Relaxed point defects in AlN (P63mc)

Each is one defect in a periodic cell, named by the atoms that it adds and removes. Nearby atoms may have rearranged, and its site needn't be the most stable one. Unless it was free, the lattice is the bulk crystal's, which may come from another functional.

One interstitial Cl atom (Al32ClN32, charge -1), loosely relaxed in r2SCAN:
65
Lattice="-1.5534 8.0718 -4.9788 -1.5534 8.0718 4.9788 7.7671 2.6906 -4.9788" pbc="T T T"
N 4.421 9.752 -7.908
Al 6.221 8.957 -7.431
Al 4.645 11.671 -7.438
N 0.063 9.017 -5.66
N 4.65 16.965 -5.659
N 4.666 6.288 -5.559
N 1.569 11.65 -5.556
N 3.124 14.343 -5.556
N 3.071 8.934 -5.488
N 6.213 8.977 -5.544
N 4.653 11.665 -5.546
Al 6.22 7.184 -4.977
Al 1.544 9.867 -4.956
Al 4.639 9.862 -4.997
Al 3.102 12.561 -4.97
Al 4.655 15.257 -4.956
Al 3.12 7.153 -4.933
Cl -1.519 8.056 -3.893
N 1.615 4.434 -3.05
N 4.659 4.487 -3.076
N 3.182 7.15 -3.051
N 6.215 7.218 -3.101
N 1.547 9.873 -3.063
N 4.634 9.884 -3.098
N 0.015 12.583 -3.054
N 3.073 12.576 -3.092
N 1.539 15.222 -3.054
N 4.652 15.249 -3.064
N 0.26 7.026 -2.895
N -1.574 10.134 -2.926
Al 3.14 3.536 -2.477
Al 4.723 6.278 -2.477
Al 0.013 8.971 -2.451
Al 3.104 8.952 -2.504
Al 6.191 8.992 -2.528
Al 1.544 11.664 -2.474
Al 4.627 11.68 -2.524
Al -0.001 14.352 -2.496
Al 3.099 14.357 -2.474
Al 1.724 6.181 -2.381
Al -1.555 11.823 -2.395
Al 1.413 16.963 -2.397
N 4.584 11.705 -0.67
N 0.011 3.626 -0.609
N 3.08 8.943 -0.609
N -0.006 8.967 -0.565
N 1.549 11.653 -0.58
N 0.038 14.33 -0.594
N 1.618 6.242 -0.503
N -1.54 11.712 -0.507
Al -0.014 1.86 -0.003
Al 1.57 4.464 0.04
Al 0.028 7.16 -0.025
Al 3.134 7.173 0.04
Al 4.596 9.847 0.001
Al -1.559 9.888 -0.02
Al 1.551 9.858 0.002
Al 0.026 12.559 0.047
Al 3.094 12.565 -0.003
Al -1.49 15.21 -0.008
N -0.001 7.176 1.885
N 1.518 9.845 1.878
N -1.581 9.88 1.88
Al -0.03 8.979 2.45
Al -1.539 11.672 2.474

One interstitial Cl atom (Al32ClN32, charge +1), loosely relaxed in r2SCAN:
65
Lattice="-1.5534 8.0718 -4.9788 -1.5534 8.0718 4.9788 7.7671 2.6906 -4.9788" pbc="T T T"
N 5.642 12.945 -8.27
N 4.578 9.856 -8.051
Al 6.204 8.97 -7.465
Al 4.404 11.669 -7.444
N 4.664 6.299 -5.562
N -0.013 9.014 -5.595
N 6.219 9.01 -5.581
N 4.648 11.693 -5.585
N 3.109 14.369 -5.576
N 3.109 8.972 -5.55
N 1.545 11.669 -5.543
N 4.664 17.077 -5.535
Al 0.032 7.193 -4.988
Al 3.11 7.185 -4.968
Al 6.198 7.223 -4.983
Al 1.553 9.871 -4.974
Al 4.666 9.891 -5.004
Al 3.09 12.589 -4.965
Al 4.646 15.27 -4.975
N 1.546 4.425 -3.108
N 4.499 4.522 -3.085
N 0.136 7.032 -3.052
N 3.1 7.202 -3.062
N 6.16 7.282 -3.079
Cl -1.145 8.891 -3.097
N 1.688 9.871 -3.073
N 4.724 9.92 -3.113
N -0.011 12.547 -3.074
N 3.089 12.581 -3.082
N 1.55 15.242 -3.079
N 4.632 15.265 -3.093
Al 3.047 3.562 -2.456
Al 1.651 6.145 -2.478
Al 4.655 6.304 -2.488
Al 3.26 9.002 -2.515
Al 6.224 9.034 -2.458
Al 1.559 11.656 -2.484
Al 4.637 11.686 -2.522
Al -1.615 11.827 -2.457
Al 0.023 14.349 -2.478
Al 3.101 14.362 -2.485
Al 1.53 17.008 -2.459
Al 0.698 8.644 -2.166
N -0.014 3.679 -0.66
N 1.572 6.286 -0.585
N 3.098 8.973 -0.615
N -1.557 11.67 -0.592
N 1.546 11.659 -0.597
N 4.61 11.66 -0.634
N 0.018 14.352 -0.59
N 0.085 8.951 -0.465
Al -0.085 1.89 -0.21
Al 1.545 4.489 0.008
Al 3.119 7.185 0.01
Al -1.539 9.87 -0.01
Al 4.644 9.886 0.009
Al 0.006 12.557 -0.01
Al 3.075 12.581 -0.005
Al 0.004 7.137 0.069
Al 1.607 9.916 0.087
N 0.023 7.17 1.94
N -1.561 9.882 1.898
N 1.567 9.867 1.944
Al -1.581 11.694 2.44
Al 0.004 8.978 2.472

One interstitial Cl atom (Al32ClN32, atomic moments summing to 0.7 μB), loosely relaxed in r2SCAN:
65
Lattice="-1.5534 8.0718 -4.9788 -1.5534 8.0718 4.9788 7.7671 2.6906 -4.9788" pbc="T T T"
N 4.655 9.855 -7.997
Al 4.65 11.667 -7.459
Al 3.096 8.987 -7.432
Al 6.165 8.952 -7.241
N 4.634 6.269 -5.56
N 4.632 11.677 -5.565
N 3.053 8.96 -5.544
N 1.559 11.651 -5.547
N 3.118 14.353 -5.547
N 6.093 8.929 -5.317
Al 4.653 4.491 -4.96
Al 3.058 7.162 -4.987
Al 1.495 9.844 -4.996
Al 3.086 12.57 -4.954
Al 4.652 15.311 -4.995
Al 6.179 7.109 -4.944
Al 4.552 9.904 -4.946
Cl -0.483 7.461 -3.957
N 1.556 4.516 -3.055
N 4.652 4.491 -3.065
N 6.193 7.096 -3.093
N 3.081 7.158 -3.055
N 1.49 9.837 -3.054
N 4.542 9.922 -3.087
N -0.01 12.487 -3.064
N 3.075 12.576 -3.059
N 1.609 15.293 -3.064
N 4.654 15.317 -3.054
N -1.546 9.88 -3.016
Al 6.062 8.909 -2.726
Al 0.108 14.289 -2.657
Al -0.02 3.635 -2.472
Al 3.118 3.601 -2.463
Al 4.655 6.264 -2.463
Al 3.056 8.964 -2.472
Al 1.547 11.643 -2.47
Al -1.575 11.664 -2.453
Al 4.622 11.683 -2.453
Al 3.118 14.366 -2.47
Al 1.659 6.218 -2.27
Al -0.01 9.02 -2.261
N 0.094 7.119 -1.995
Al -1.579 15.263 -1.003
N 1.548 1.042 -0.865
N 6.089 8.905 -0.862
N 0.028 14.335 -0.752
N -0.015 3.598 -0.578
N 3.093 8.979 -0.579
N -1.571 11.712 -0.564
N 1.55 11.689 -0.581
N 4.659 11.663 -0.551
N 1.656 6.22 -0.34
N -0.025 9.093 -0.336
Al 0.027 1.779 -0.001
Al -0.012 7.182 -0.029
Al -1.64 9.942 0.032
Al 1.596 9.93 0.035
Al 4.688 9.853 -0.002
Al -0.011 12.607 -0.008
Al 1.555 4.413 0.052
Al 3.17 7.211 0.052
N -1.66 9.942 1.891
N 1.615 9.925 1.885
N -0.015 7.185 1.989
Al -0.022 9.132 2.25

One interstitial Au atom (Al32AuN32, charge +3, atomic moments summing to 1.6 μB), loosely relaxed in r2SCAN:
65
Lattice="-1.5534 8.0718 -4.9788 -1.5534 8.0718 4.9788 7.7671 2.6906 -4.9788" pbc="T T T"
Au 5.847 10.985 -9.099
N 4.696 9.933 -7.548
Al 3.114 8.961 -7.412
Al 6.261 8.926 -7.308
Al 4.545 11.742 -7.066
N 0.045 8.941 -5.664
N 4.722 17.038 -5.664
N 4.702 6.274 -5.553
N 1.555 11.659 -5.574
N 3.12 14.372 -5.574
N 3.101 8.955 -5.493
N 6.27 8.94 -5.431
N 4.641 11.686 -5.167
Al 4.675 4.492 -4.957
Al 3.146 7.14 -4.988
Al 6.251 7.118 -4.955
Al 4.676 9.795 -4.954
Al 1.536 9.888 -4.976
Al 4.646 15.273 -4.976
Al 2.997 12.635 -4.91
N 1.612 4.516 -3.112
N 3.121 7.13 -3.112
N 6.249 7.116 -3.076
N 0.007 7.185 -3.063
N 1.512 9.875 -3.09
N -0.001 12.534 -3.083
N 3.031 12.615 -3.051
N 1.586 15.282 -3.083
N 4.646 15.302 -3.09
N 4.702 4.475 -3.03
N 4.671 9.803 -2.95
Al 4.612 11.703 -2.924
Al 0.031 3.749 -2.608
Al 2.994 8.883 -2.61
Al 6.348 8.895 -2.619
N -1.581 9.823 -2.573
Al 3.129 3.597 -2.487
Al 1.61 6.26 -2.475
Al 4.676 6.277 -2.487
Al 1.54 11.658 -2.459
Al 0.073 14.323 -2.512
Al 3.115 14.384 -2.46
Al -1.53 11.679 -2.435
Al 0.074 8.972 -2.331
Al 0.037 1.878 -0.946
Al 4.62 9.814 -0.95
N 4.613 11.702 -0.8
N 0.026 3.658 -0.692
N 3.073 8.935 -0.694
N 1.598 6.267 -0.594
N 1.591 11.649 -0.573
N 0.072 14.323 -0.627
N 0.064 8.958 -0.453
N -1.531 11.694 -0.517
Al -1.435 15.196 -0.079
Al 1.561 4.477 0
Al 0.078 7.146 0.024
Al 3.13 7.196 0
Al -1.471 9.911 0.027
Al 1.634 9.883 0.023
Al 0.063 12.563 -0.01
N 0.082 7.143 1.885
N 1.635 9.886 1.902
N -1.482 9.91 2.03
Al 0.143 8.912 2.36

One interstitial Au atom (Al32AuN32, charge +1), loosely relaxed in r2SCAN:
65
Lattice="-1.5534 8.0718 -4.9788 -1.5534 8.0718 4.9788 7.7671 2.6906 -4.9788" pbc="T T T"
N 4.049 10.202 -8.283
Au 5.957 9.854 -7.968
Al 4.541 11.833 -7.48
N 4.669 6.301 -5.584
N 3.112 8.991 -5.596
N 1.559 11.677 -5.587
N 4.64 11.684 -5.595
N 4.64 17.054 -5.603
N -0.011 8.988 -5.545
N 3.105 14.382 -5.537
N 6.317 8.907 -5.403
Al 4.643 4.515 -4.987
Al 3.136 7.205 -5.016
Al 1.559 9.892 -4.991
Al 4.69 9.868 -5.03
Al 3.098 12.58 -4.972
Al 4.678 15.275 -4.958
Al 6.166 7.116 -4.853
N 1.525 4.503 -3.06
N 4.566 4.637 -3.089
N 0.248 7.146 -3.071
N 3.201 7.246 -3.13
N 1.554 9.91 -3.108
N 4.664 9.879 -3.112
N -1.565 9.963 -3.107
N 0.018 12.58 -3.088
N 3.095 12.586 -3.092
N 4.79 15.123 -3.065
N 1.571 15.28 -3.089
N 6.244 7.179 -3.015
Al 3.114 3.591 -2.499
Al 1.792 6.299 -2.53
Al 0.026 9.012 -2.501
Al 3.099 9.011 -2.546
Al 6.22 8.985 -2.514
Al -1.517 11.707 -2.454
Al 1.564 11.685 -2.492
Al 4.631 11.665 -2.541
Al 0.044 14.351 -2.479
Al 3.152 14.383 -2.496
Al 1.422 17.066 -2.499
Al 4.684 6.358 -2.442
Al -0.522 5.561 -1.908
N -0.007 3.689 -0.688
N 3.045 8.959 -0.672
N 4.653 11.74 -0.663
N 1.526 6.267 -0.637
N 0 8.972 -0.618
N -1.532 11.669 -0.567
N 1.554 11.673 -0.589
N 0.034 14.357 -0.593
Al -1.556 9.849 -0.058
Al 4.552 9.932 -0.138
Al -0.017 1.83 -0.02
Al 1.586 4.486 0.009
Al 3.11 7.211 -0.001
Al 1.536 9.884 -0.002
Al 0.012 12.573 -0.004
Al -1.532 15.241 -0.04
Al 0.043 7.245 0.092
N -1.547 9.73 1.828
N 0.046 7.167 1.949
N 1.419 9.882 1.894
Al -1.472 11.433 2.369
Al -0.023 8.929 2.52

One interstitial Au atom (Al32AuN32, charge -1), loosely relaxed in r2SCAN:
65
Lattice="-1.5534 8.0718 -4.9788 -1.5534 8.0718 4.9788 7.7671 2.6906 -4.9788" pbc="T T T"
Au 6.134 10.102 -8.867
Al 3.067 8.963 -7.314
Al 4.662 11.703 -7.318
N 4.652 9.826 -7.167
Al 6.232 8.786 -6.982
N 4.613 6.28 -5.578
N 1.571 11.657 -5.57
N 3.132 14.396 -5.553
N 2.976 8.914 -5.405
N 4.653 11.806 -5.424
N 6.223 8.867 -5.12
Al 4.57 9.915 -5.136
Al 1.472 9.869 -4.973
Al 3.059 12.629 -4.963
Al 4.673 15.36 -5.022
Al 6.216 6.983 -4.938
Al 3.047 7.137 -4.95
N 1.584 4.501 -3.068
N 4.685 4.459 -3.075
N 6.205 6.987 -3.145
N 3.096 7.122 -3.066
N 1.465 9.869 -3.078
N 4.576 9.928 -3.099
N -0.012 12.55 -3.065
N 3.015 12.613 -3.108
N 1.596 15.318 -3.064
Al 6.227 8.89 -3.041
N -1.544 9.908 -3.011
N 4.673 15.254 -3.014
Al 4.627 11.774 -2.679
Al 3.031 8.946 -2.623
Al 0.051 14.358 -2.595
Al 0.033 3.598 -2.483
Al 3.136 3.588 -2.483
Al 4.672 6.261 -2.466
Al 1.528 11.666 -2.478
Al 3.094 14.368 -2.484
Al -1.56 11.689 -2.447
Al 1.614 6.236 -2.341
Al -0.017 8.996 -2.337
N 0.031 7.126 -2.233
N 6.23 8.763 -1.196
N 1.576 1.006 -0.812
Al 4.759 9.882 -0.801
N 4.61 11.791 -0.81
N 3.107 8.987 -0.702
N -0.022 14.36 -0.665
Al -1.669 15.266 -0.695
N 0.036 3.566 -0.598
N -1.544 11.731 -0.561
N 1.552 11.704 -0.59
N 0.029 9.109 -0.452
N 1.712 6.227 -0.443
Al 0.107 7.219 -0.159
Al 0 1.714 -0.034
Al 1.574 4.45 0.037
Al 3.181 7.247 0.026
Al 1.637 9.928 -0.002
Al -1.543 9.974 0.022
Al -0.004 12.605 0.003
Al 3.117 12.553 -0.019
N 0.086 7.24 1.838
N -1.544 9.936 1.86
N 1.65 9.906 1.868
Al 0.035 9.057 2.302

One interstitial Au atom (Al32AuN32, charge -3), loosely relaxed in r2SCAN:
65
Lattice="-1.5534 8.0718 -4.9788 -1.5534 8.0718 4.9788 7.7671 2.6906 -4.9788" pbc="T T T"
N 4.229 10.094 -8.183
Al 3.065 8.959 -7.434
Al 4.603 11.814 -7.431
N 0.019 9.007 -5.64
N 4.635 6.284 -5.5
N 3.09 8.99 -5.543
N 1.634 11.648 -5.504
N 4.656 11.708 -5.542
N 3.209 14.433 -5.512
N 6.139 8.888 -5.421
Al 3.083 7.195 -4.98
Al 1.541 9.872 -4.959
Al 4.635 9.892 -5.001
Al 4.613 4.515 -4.914
Al 6.192 7.114 -4.889
Al 3.122 12.641 -4.927
Al 4.859 15.465 -4.8
N 0.174 5.856 -3.919
Au -1.375 7.71 -3.211
N 2.999 7.177 -3.07
N 4.564 9.918 -3.115
N 1.535 9.952 -3.061
N 0.002 12.589 -3.086
N 1.636 15.302 -3.093
N 4.62 4.599 -3.022
N 6.149 7.231 -3.045
N -1.63 10.179 -3.047
N 3.053 12.576 -3.044
N 1.692 4.255 -2.912
N 4.65 15.003 -2.944
Al 0.045 14.404 -2.661
Al 6.151 9.036 -2.62
Al 1.443 6.129 -2.453
Al 3.04 8.979 -2.503
Al 4.607 11.691 -2.49
Al 0.084 3.466 -2.426
Al 3.217 3.505 -2.407
Al 4.615 6.362 -2.412
Al 1.521 11.733 -2.419
Al -1.588 11.859 -2.407
Al 3.071 14.331 -2.406
Al -0.015 9.27 -2.349
Al -0.932 5.796 -2.196
N 6.086 9.042 -0.775
N 0.131 14.425 -0.835
N 3.052 9.001 -0.635
N -1.534 11.693 -0.56
N 4.61 11.755 -0.617
N 0.017 3.581 -0.537
N 0.006 9.066 -0.5
N 1.51 11.72 -0.523
N 1.737 6.255 -0.449
Al 0.053 7.151 -0.204
Al -1.53 15.185 -0.235
Al 4.582 9.944 -0.067
Al 0.002 1.782 0.048
Al 1.604 4.468 0.006
Al 3.213 7.234 0.02
Al -1.568 9.93 0.025
Al 1.558 9.929 0.066
Al -0.124 12.748 0.176
N -0.009 7.182 1.797
N -1.581 9.802 1.902
N 1.528 9.819 1.927
Al -0.014 8.943 2.428

One interstitial Au atom (Al32AuN32, charge -2, atomic moments summing to 0.4 μB), loosely relaxed in r2SCAN:
65
Lattice="-1.5534 8.0718 -4.9788 -1.5534 8.0718 4.9788 7.7671 2.6906 -4.9788" pbc="T T T"
Au 5.77 10.139 -8.915
Al 3.055 8.945 -7.272
Al 4.663 11.686 -7.313
N 4.629 9.787 -7.052
Al 6.279 8.825 -7.046
N 0.025 8.995 -5.733
N 4.614 6.272 -5.568
N 1.579 11.648 -5.572
N 3.173 14.437 -5.544
N 4.659 11.808 -5.392
N 2.964 8.902 -5.347
N 6.254 8.859 -5.143
Al 4.587 9.891 -5.124
Al 6.231 6.984 -4.97
Al 1.455 9.865 -4.965
Al 3.059 12.658 -4.98
Al 4.725 15.452 -4.98
Al 3.055 7.116 -4.947
N 6.215 6.983 -3.17
N 1.587 4.495 -3.056
N 4.688 4.466 -3.055
N 3.103 7.106 -3.071
Al 6.283 8.891 -3.085
N 1.454 9.895 -3.084
N 4.574 9.931 -3.091
N -0.013 12.561 -3.06
N 2.99 12.631 -3.131
N 1.596 15.326 -3.068
N -1.528 9.911 -2.985
N 4.679 15.223 -2.959
Al 4.622 11.816 -2.753
Al 2.995 8.931 -2.678
Al 0.03 14.378 -2.588
Al 0.044 3.58 -2.463
Al 3.14 3.586 -2.481
Al 4.69 6.277 -2.458
Al 1.522 11.68 -2.465
Al 3.089 14.372 -2.47
Al -1.558 11.694 -2.44
Al 1.613 6.237 -2.347
Al -0.017 9.006 -2.336
N 0.055 7.167 -2.215
N 6.253 8.792 -1.257
Al 4.732 9.888 -1
N 4.594 11.83 -0.9
N 3.081 8.982 -0.76
N 0.004 14.359 -0.683
N 0.061 3.527 -0.581
N -1.542 11.737 -0.559
N 1.553 11.707 -0.573
N 1.747 6.208 -0.457
N 0.038 9.132 -0.46
Al -1.705 15.18 -0.437
Al 0.138 7.232 -0.193
Al -0.017 1.658 -0.025
Al 1.582 4.444 0.044
Al 3.196 7.262 0.014
Al 1.642 9.925 0.005
Al -1.522 9.985 0.021
Al 3.13 12.544 -0.015
Al -0.016 12.62 0.016
N 0.112 7.246 1.75
N -1.507 9.926 1.861
N 1.65 9.894 1.892
Al 0.041 9.003 2.349

One interstitial Au atom (Al32AuN32, atomic moments summing to 0.7 μB), loosely relaxed in r2SCAN:
65
Lattice="-1.5534 8.0718 -4.9788 -1.5534 8.0718 4.9788 7.7671 2.6906 -4.9788" pbc="T T T"
Au 6.149 10.029 -8.977
Al 3.081 8.967 -7.337
N 4.676 9.836 -7.253
Al 4.664 11.702 -7.325
Al 6.233 8.804 -6.997
N 0.014 9.069 -5.756
N 4.633 6.285 -5.567
N 1.567 11.66 -5.571
N 3.123 14.387 -5.552
N 3.003 8.929 -5.419
N 4.651 11.787 -5.421
N 6.225 8.898 -5.118
Al 4.58 9.919 -5.12
Al 3.064 7.138 -4.956
Al 1.481 9.876 -4.973
Al 3.056 12.621 -4.96
Al 4.67 15.305 -4.996
Al 6.216 7.011 -4.915
N 1.581 4.502 -3.065
N 4.693 4.466 -3.073
N 6.21 7.03 -3.102
N 3.094 7.119 -3.073
N 1.459 9.87 -3.083
N -0.008 12.536 -3.073
N 3.02 12.616 -3.098
N 1.603 15.317 -3.074
Al 6.218 8.906 -2.998
N -1.553 9.888 -3.029
N 4.578 9.927 -3.03
N 4.674 15.261 -3.014
Al 4.627 11.798 -2.658
Al 2.998 8.929 -2.63
Al 0.091 14.333 -2.609
Al 0.031 3.611 -2.475
Al 3.14 3.599 -2.483
Al 4.666 6.26 -2.462
Al 1.533 11.661 -2.475
Al 3.101 14.375 -2.475
Al 1.602 6.241 -2.358
Al -1.55 11.675 -2.448
N 0.011 7.133 -2.319
Al -0.024 8.993 -2.345
N 6.216 8.781 -1.084
Al 4.676 9.885 -0.888
N 4.62 11.777 -0.774
Al -1.585 15.262 -0.821
N 3.076 8.974 -0.709
N 0.015 14.344 -0.683
N 0.025 3.579 -0.587
N -1.539 11.719 -0.564
N 1.555 11.694 -0.586
N 1.676 6.241 -0.446
N 0.018 9.087 -0.448
Al 0.097 7.225 -0.125
Al -0.002 1.747 -0.028
Al 1.572 4.452 0.031
Al 3.172 7.242 0.019
Al 1.623 9.923 0.003
Al -1.547 9.964 0.029
Al 0.004 12.598 0.007
Al 3.112 12.556 -0.009
N 0.076 7.235 1.935
N -1.547 9.942 1.872
N 1.647 9.909 1.877
Al 0.035 9.088 2.322

One interstitial Au atom (Al32AuN32, charge +2, atomic moments summing to 0.7 μB), loosely relaxed in r2SCAN:
65
Lattice="-1.5534 8.0718 -4.9788 -1.5534 8.0718 4.9788 7.7671 2.6906 -4.9788" pbc="T T T"
Au 5.547 11.108 -9.067
Al 3.133 8.971 -7.391
N 4.715 9.941 -7.433
Al 6.287 8.958 -7.318
Al 4.524 11.755 -6.992
N 0.067 8.94 -5.688
N 4.727 17.026 -5.691
N 4.698 6.277 -5.554
N 1.561 11.652 -5.577
N 3.13 14.373 -5.575
N 3.096 8.943 -5.475
N 6.305 8.921 -5.425
N 4.634 11.695 -5.115
Al 4.685 4.487 -4.984
Al 3.131 7.135 -4.982
Al 6.263 7.108 -4.962
Al 4.695 9.783 -4.994
Al 1.531 9.875 -4.981
Al 4.655 15.286 -4.981
Al 2.982 12.645 -4.898
N 1.621 4.51 -3.108
N 3.131 7.124 -3.109
N 6.26 7.099 -3.085
N 1.501 9.87 -3.091
N -0.008 12.531 -3.078
N 3.007 12.63 -3.06
N 1.587 15.292 -3.078
N 4.649 15.311 -3.089
N 4.7 4.479 -3.025
N 0.045 7.163 -3.048
N 4.68 9.789 -2.98
Al 4.61 11.709 -2.946
Al 3.001 8.884 -2.629
Al 6.36 8.884 -2.632
Al 3.132 3.593 -2.492
Al 1.612 6.259 -2.474
Al 4.681 6.28 -2.49
N -1.588 9.805 -2.492
Al 1.536 11.655 -2.462
Al 0.067 14.328 -2.495
Al 3.117 14.392 -2.462
Al 0.052 8.935 -2.352
Al -1.53 11.662 -2.421
Al 0.057 1.843 -0.958
Al 4.648 9.813 -0.982
N 4.589 11.722 -0.934
N 0.032 3.633 -0.698
N 3.089 8.939 -0.709
N 1.624 6.253 -0.586
N 1.588 11.653 -0.575
N 0.041 14.34 -0.61
N 0.092 8.943 -0.458
N -1.524 11.7 -0.505
Al 1.561 4.466 0
Al 0.1 7.136 0.021
Al 3.139 7.203 -0.001
Al -1.45 9.904 0.003
Al 1.647 9.88 0.013
Al 0.059 12.576 -0.003
Al -1.501 15.233 -0.029
N 0.092 7.141 1.876
N 1.66 9.886 1.891
N -1.458 9.911 2.006
Al 0.166 8.911 2.357
Al -1.518 11.812 2.363

One interstitial Au atom (Al32AuN32, charge +4, atomic moments summing to 0.8 μB), loosely relaxed in r2SCAN:
65
Lattice="-1.5534 8.0718 -4.9788 -1.5534 8.0718 4.9788 7.7671 2.6906 -4.9788" pbc="T T T"
Au 5.979 10.907 -9.14
N 4.754 9.966 -7.676
Al 3.135 8.973 -7.453
Al 6.281 8.915 -7.292
Al 4.549 11.738 -7.086
N 4.715 6.275 -5.552
N -0.026 8.931 -5.58
N 1.547 11.661 -5.577
N 3.116 14.379 -5.576
N 4.691 17.111 -5.575
N 3.11 8.972 -5.531
N 6.253 8.955 -5.426
N 4.643 11.685 -5.184
Al 3.166 7.144 -5.004
Al 1.539 9.903 -4.965
Al 4.635 15.265 -4.964
Al 4.665 4.498 -4.946
Al 6.245 7.137 -4.942
Al 4.669 9.8 -4.923
Al 2.994 12.637 -4.921
N 1.614 4.511 -3.126
N 3.126 7.131 -3.126
N 1.515 9.87 -3.088
N -0.001 12.523 -3.086
N 3.026 12.618 -3.059
N 1.594 15.287 -3.085
N 4.652 15.3 -3.088
N 4.704 4.475 -3.026
N 6.248 7.139 -3.049
N 0.046 7.164 -3.04
N 4.657 9.808 -2.933
Al 4.599 11.71 -2.923
N -1.583 9.753 -2.707
Al 0.037 3.768 -2.598
Al 2.98 8.868 -2.6
Al 6.336 8.919 -2.601
Al 3.128 3.597 -2.487
Al 1.638 6.244 -2.462
Al 4.674 6.279 -2.486
Al -1.53 11.655 -2.477
Al 1.544 11.656 -2.46
Al 0.083 14.317 -2.528
Al 3.118 14.383 -2.46
Al 0.092 8.961 -2.315
Al 4.558 9.847 -0.953
Al -0.017 1.911 -0.949
N 4.596 11.713 -0.795
N 0.017 3.678 -0.684
N 3.048 8.931 -0.686
N 1.595 6.27 -0.583
N 1.597 11.637 -0.573
N -1.542 11.678 -0.556
N 0.103 14.306 -0.646
N 0.043 8.965 -0.449
Al -1.361 15.154 -0.054
Al 1.561 4.48 0.003
Al 0.071 7.15 0.034
Al 3.128 7.195 0.004
Al 1.613 9.88 0.036
Al 0.068 12.543 -0.026
Al -1.48 9.914 0.058
N 0.077 7.145 1.908
N 1.616 9.877 1.928
N -1.491 9.919 2.047
Al 0.12 8.91 2.38

C in place of one N atom (Al32CN31, charge +1, atomic moments summing to 1.2 μB), loosely relaxed in r2SCAN:
64
Lattice="-1.5534 8.0718 -4.9788 -1.5534 8.0718 4.9788 7.7671 2.6906 -4.9788" pbc="T T T"
N 4.666 9.881 -8.059
Al 6.223 8.972 -7.466
Al 4.53 11.645 -7.428
N 4.66 6.28 -5.567
N 0.028 8.955 -5.584
N 3.12 8.967 -5.575
N 6.218 8.974 -5.573
N 1.553 11.657 -5.567
N 4.655 11.667 -5.554
N 3.106 14.352 -5.57
N 4.663 17.045 -5.567
Al 3.108 7.176 -4.978
Al 6.2 7.184 -4.983
Al 1.575 9.866 -4.985
Al 4.667 9.859 -4.978
Al 3.092 12.571 -4.968
Al 4.642 15.256 -4.968
N 1.545 4.475 -3.081
N 4.614 4.498 -3.084
N 0.022 7.137 -3.089
N 3.101 7.18 -3.08
N 6.179 7.212 -3.085
N 1.597 9.868 -3.089
N 4.665 9.881 -3.081
N -0.009 12.547 -3.08
N 3.102 12.562 -3.073
N 1.557 15.247 -3.084
N 4.654 15.25 -3.073
C -1.514 9.847 -3.031
Al 3.083 3.58 -2.487
Al 1.569 6.259 -2.489
Al 4.644 6.29 -2.488
Al 0.126 8.896 -2.489
Al 3.133 8.967 -2.489
Al 6.21 8.996 -2.487
Al 1.556 11.652 -2.488
Al 4.654 11.665 -2.506
Al 0.006 14.359 -2.487
Al 3.105 14.353 -2.484
Al 1.55 17.034 -2.487
Al -1.606 11.782 -2.449
N -0.001 3.592 -0.583
N 1.558 6.274 -0.59
N 0.01 8.965 -0.589
N 3.115 8.969 -0.59
N -1.561 11.664 -0.575
N 1.553 11.655 -0.594
N 4.658 11.661 -0.583
N 0.009 14.343 -0.596
Al 0.024 1.782 -0.143
Al 1.559 4.486 -0.002
Al 0.004 7.163 -0.002
Al 3.107 7.177 -0.003
Al -1.547 9.864 -0.001
Al 1.568 9.871 -0.002
Al 4.664 9.863 -0.002
Al 0.01 12.557 0.001
Al 3.094 12.566 -0.004
Al -1.542 15.231 -0.006
N 0.006 7.174 1.896
N -1.55 9.866 1.908
N 1.559 9.864 1.896
Al 0.014 8.962 2.466
Al -1.56 11.665 2.473

C in place of one N atom (Al32CN31, charge +3), loosely relaxed in r2SCAN:
64
Lattice="-1.5534 8.0718 -4.9788 -1.5534 8.0718 4.9788 7.7671 2.6906 -4.9788" pbc="T T T"
N 4.681 9.87 -8.072
Al 3.087 8.954 -7.45
Al 4.516 11.585 -7.468
Al 6.209 8.943 -7.447
N 4.639 6.29 -5.585
N 3.046 8.984 -5.551
N 6.172 8.977 -5.575
N 1.52 11.617 -5.561
N 4.656 11.675 -5.615
N 3.096 14.356 -5.592
N 4.68 17.091 -5.561
Al 3.093 7.183 -4.971
Al 6.154 7.212 -4.991
Al 4.642 9.86 -4.991
Al 3.071 12.58 -5.005
Al 4.621 15.266 -5.004
Al -0.014 7.11 -4.812
N -0.341 9.166 -4.753
Al 1.602 9.91 -4.812
C -1.027 9.559 -3.597
N 1.57 4.465 -3.108
N 4.646 4.489 -3.092
N 3.119 7.168 -3.08
N 6.202 7.185 -3.092
N 4.685 9.861 -3.109
N 0.006 12.537 -3.093
N 3.084 12.57 -3.127
N 1.548 15.25 -3.065
N 4.637 15.26 -3.127
N 0.055 7.082 -2.943
N 1.661 9.864 -2.943
Al 4.582 11.63 -2.558
Al 3.084 3.561 -2.483
Al 1.626 6.218 -2.456
Al 4.655 6.281 -2.495
Al 3.195 8.936 -2.456
Al 6.225 9.002 -2.483
Al 1.573 11.676 -2.469
Al -1.561 11.825 -2.488
Al 0.003 14.375 -2.472
Al 3.101 14.353 -2.51
Al 0.248 8.825 -2.296
N -0.052 3.71 -0.67
N 4.528 11.642 -0.671
N 1.587 6.256 -0.574
N 3.142 8.951 -0.574
N -1.569 11.655 -0.636
N 1.526 11.691 -0.596
N -0.043 14.395 -0.573
Al -0.254 1.94 -0.444
N 0.013 8.961 -0.399
Al 1.544 4.478 -0.013
Al -0.001 7.057 -0.03
Al 3.114 7.171 0.021
Al -1.622 9.905 -0.02
Al 1.655 9.925 -0.03
Al 4.661 9.877 -0.013
Al -0.004 12.575 -0.012
Al 3.045 12.59 -0.013
Al 0.008 8.964 1.82
N 0.007 7.145 1.876
N -1.591 9.887 1.942
N 1.583 9.875 1.876
Al -1.567 11.742 2.421
